Relaxed structures from a DFT study of In on Zn's site next to a vacancy of Zn in ZnO (P63mc)

They can include metastable forms, forms that only their symmetry keeps from distorting, and reference structures, such as a clean host or a free molecule. Many lattices were held, and may come from another functional. Learned potentials proposed many of the starting structures, and made any amorphous part.

A supercell with the defect (1 In, 70 O and 68 Zn atoms, charge +1, net moment 2 μB), relaxed in HSE06:
139
Lattice="0 11.2078 -5.2115 8.0885 -8.4059 -5.2115 -8.0885 -8.4059 -5.2115" pbc="T T T"
O -0.003 -9.339 -13.668
O -0.014 -3.73 -13.641
Zn 1.619 -4.65 -13.052
Zn 0.003 -7.472 -13.04
Zn -1.613 -4.676 -13.017
Zn -3.216 -1.889 -13.026
Zn 0.004 -1.867 -13.014
Zn 3.233 -1.867 -13.014
O -1.614 -10.26 -11.058
O 1.619 -10.261 -11.057
O -3.231 -7.469 -11.051
O 0.008 -7.47 -11.069
O 3.229 -7.47 -11.069
O 1.619 -4.678 -11.072
O -4.768 0.895 -11.085
O -0.009 -13.017 -11.037
O -1.611 -4.681 -11.04
O -3.213 -1.886 -11.046
O 0.007 -1.875 -11.042
O 3.23 -1.876 -11.042
O -1.59 0.924 -11.044
O 1.619 0.931 -11.04
O 4.827 0.924 -11.045
In -6.47 1.962 -10.661
Zn -0.027 -14.875 -10.414
Zn -1.643 -12.115 -10.408
Zn 1.619 -12.112 -10.39
Zn 0.003 -9.332 -10.423
Zn -1.605 -6.546 -10.427
Zn 1.619 -6.534 -10.427
Zn -3.224 -3.75 -10.428
Zn 0.01 -3.741 -10.423
Zn 3.228 -3.741 -10.423
Zn -4.829 -0.98 -10.428
Zn -1.601 -0.945 -10.414
Zn 1.618 -0.94 -10.418
Zn 4.838 -0.945 -10.414
Zn -3.171 1.871 -10.409
Zn 0.016 1.87 -10.408
Zn 3.222 1.87 -10.408
Zn 6.408 1.871 -10.408
O -3.201 -9.351 -8.453
O 1.619 -6.535 -8.45
O -4.631 -6.402 -8.525
O -6.47 -3.717 -8.455
O -4.849 -0.932 -8.456
O -6.47 1.869 -8.525
O -1.612 -12.146 -8.438
O 1.618 -12.136 -8.426
O 0.008 -9.334 -8.447
O 3.229 -9.334 -8.447
O -1.615 -6.542 -8.443
O 4.851 -6.541 -8.443
O -3.232 -3.735 -8.446
O 0.002 -3.734 -8.442
O 3.236 -3.734 -8.442
O 6.47 -3.736 -8.446
O -1.607 -0.94 -8.435
O 1.618 -0.944 -8.441
O 4.844 -0.94 -8.436
O -3.237 1.863 -8.444
O 0.004 1.862 -8.425
O 3.233 1.862 -8.425
O 6.474 1.863 -8.444
O -4.838 4.677 -8.43
O -1.624 4.652 -8.442
O 1.619 4.664 -8.445
O 4.86 4.652 -8.442
Zn -4.821 -10.309 -7.905
Zn -1.589 -10.289 -7.811
Zn 1.618 -10.268 -7.804
Zn 4.825 -10.289 -7.811
Zn -3.161 -7.536 -7.776
Zn 0.015 -7.473 -7.811
Zn 3.222 -7.473 -7.811
Zn -1.607 -4.668 -7.819
Zn 1.619 -4.668 -7.82
Zn 4.845 -4.668 -7.819
Zn -4.861 -4.564 -7.766
Zn -3.226 -1.858 -7.819
Zn 0.013 -1.871 -7.79
Zn 3.224 -1.871 -7.79
Zn 6.463 -1.857 -7.819
Zn -6.47 -1.837 -7.816
Zn -4.854 0.934 -7.828
Zn -1.62 0.926 -7.824
Zn 1.619 0.908 -7.824
Zn 4.857 0.926 -7.823
Zn -3.239 3.73 -7.806
Zn 0.002 3.74 -7.83
Zn 3.236 3.739 -7.829
Zn -1.636 6.516 -7.814
Zn 1.619 6.54 -7.836
O -0.084 9.3 -5.873
O -3.237 -7.472 -5.827
O -0.001 -7.474 -5.834
O 3.238 -7.474 -5.834
O 6.475 -7.472 -5.827
O -6.47 -7.282 -5.781
O -1.62 -4.67 -5.844
O 1.619 -4.675 -5.845
O 4.857 -4.67 -5.844
O -4.842 -4.611 -5.826
O -3.237 -1.854 -5.846
O 0.013 -1.858 -5.811
O 3.224 -1.858 -5.811
O -1.621 0.936 -5.84
O 1.618 0.913 -5.825
O -3.24 3.724 -5.829
O 0.004 3.737 -5.84
O 3.233 3.736 -5.84
O -1.638 6.52 -5.835
O 1.619 6.549 -5.847
Zn 0.013 1.857 -5.311
Zn 3.223 1.857 -5.308
Zn -4.824 -6.469 -5.203
Zn -1.608 -6.528 -5.204
Zn 1.619 -6.536 -5.212
Zn 4.845 -6.528 -5.203
Zn -3.209 -3.709 -5.197
Zn 0.005 -3.74 -5.222
Zn 3.232 -3.739 -5.222
Zn -4.854 -0.927 -5.212
Zn -1.618 -0.935 -5.225
Zn 4.855 -0.935 -5.225
Zn -3.246 1.86 -5.215
Zn -1.628 4.655 -5.217
Zn 1.619 4.679 -5.23
Zn -0.022 7.425 -5.217
Zn 1.618 -0.929 -5.068
O -0.223 2.005 -3.314
O -0.023 -3.786 -3.245
O 3.26 -3.786 -3.245
O -3.24 -3.74 -3.226
O -1.651 -0.945 -3.242
O 1.618 -1.037 -3.13
Zn -0.032 -1.904 -2.693
Zn -1.691 0.869 -2.564
Zn 0.011 3.844 -2.553
